Relaxed point defects in Re3N (P63/mmc)

Each is one defect in a periodic cell, named by the atoms that it adds and removes. Nearby atoms may have rearranged, and its site needn't be the most stable one. Unless it was free, the lattice is the bulk crystal's, which may come from another functional.

One N vacancy (N23Re72), relaxed in r2SCAN:
95
Lattice="-8.2814 -4.7813 0 8.2814 -4.7813 0 0 0 14.8579" pbc="T T T"
Re -4.15 -7.165 0.007
Re 4.15 -7.165 0.007
Re -5.544 -4.768 0.021
Re -2.771 -4.777 0.007
Re 0 -4.808 0.021
Re 2.771 -4.777 0.007
Re 5.544 -4.768 0.021
Re -1.379 -2.402 0.007
Re 1.379 -2.402 0.007
Re -1.369 -8.759 2.244
Re 1.369 -8.759 2.244
Re 0 -6.388 2.244
Re -2.747 -6.383 2.262
Re 2.747 -6.383 2.262
Re -4.13 -3.979 2.258
Re -1.39 -3.978 2.258
Re 1.39 -3.978 2.258
Re 4.13 -3.979 2.258
Re -2.761 -1.606 2.258
Re 0 -1.578 2.262
Re 2.761 -1.606 2.258
N -2.712 -7.975 3.714
N 2.712 -7.975 3.714
N -4.134 -5.582 3.714
N -1.351 -5.617 3.714
N 1.351 -5.617 3.714
N 4.134 -5.582 3.714
N -6.92 -5.533 3.714
N 6.92 -5.533 3.714
N -2.76 -3.188 3.714
N 0 -3.18 3.714
N 2.76 -3.188 3.714
Re -1.369 -8.759 5.185
Re 1.369 -8.759 5.185
Re -2.747 -6.383 5.167
Re 0 -6.388 5.185
Re 2.747 -6.383 5.167
Re -4.13 -3.979 5.171
Re -1.39 -3.978 5.171
Re 1.39 -3.978 5.171
Re 4.13 -3.979 5.171
Re -2.761 -1.606 5.171
Re 0 -1.578 5.167
Re 2.761 -1.606 5.171
Re -4.15 -7.165 7.422
Re -1.38 -7.172 7.436
Re 1.38 -7.172 7.436
Re 4.15 -7.165 7.422
Re -5.544 -4.768 7.408
Re -2.771 -4.777 7.422
Re 0 -4.808 7.408
Re 2.771 -4.777 7.422
Re 5.544 -4.768 7.408
Re -1.379 -2.402 7.422
Re 1.379 -2.402 7.422
Re 0 0 7.436
Re 0 -7.969 9.689
Re -6.884 -5.567 9.683
Re -4.158 -5.568 9.682
Re -1.362 -5.569 9.683
Re 1.362 -5.569 9.683
Re 4.158 -5.568 9.682
Re 6.884 -5.567 9.683
Re -5.522 -3.208 9.683
Re -2.76 -3.188 9.684
Re 0 -3.207 9.682
Re 2.76 -3.188 9.684
Re 5.522 -3.208 9.683
N -2.763 -6.373 11.143
N 0 -6.375 11.143
N 2.763 -6.373 11.143
N -6.901 -3.984 11.143
N -4.137 -3.984 11.143
N -1.383 -3.981 11.143
N 1.383 -3.981 11.143
N 4.137 -3.984 11.143
N 6.901 -3.984 11.143
N -2.762 -1.597 11.143
N 0 -1.597 11.143
N 2.762 -1.597 11.143
Re 0 -7.969 12.597
Re -6.884 -5.567 12.604
Re -4.158 -5.568 12.605
Re -1.362 -5.569 12.604
Re 1.362 -5.569 12.604
Re 4.158 -5.568 12.605
Re 6.884 -5.567 12.604
Re -5.522 -3.208 12.604
Re -2.76 -3.188 12.603
Re 0 -3.207 12.605
Re 2.76 -3.188 12.603
Re 5.522 -3.208 12.604
Re -1.38 -7.172 14.851
Re 1.38 -7.172 14.851
Re 0 0 14.851
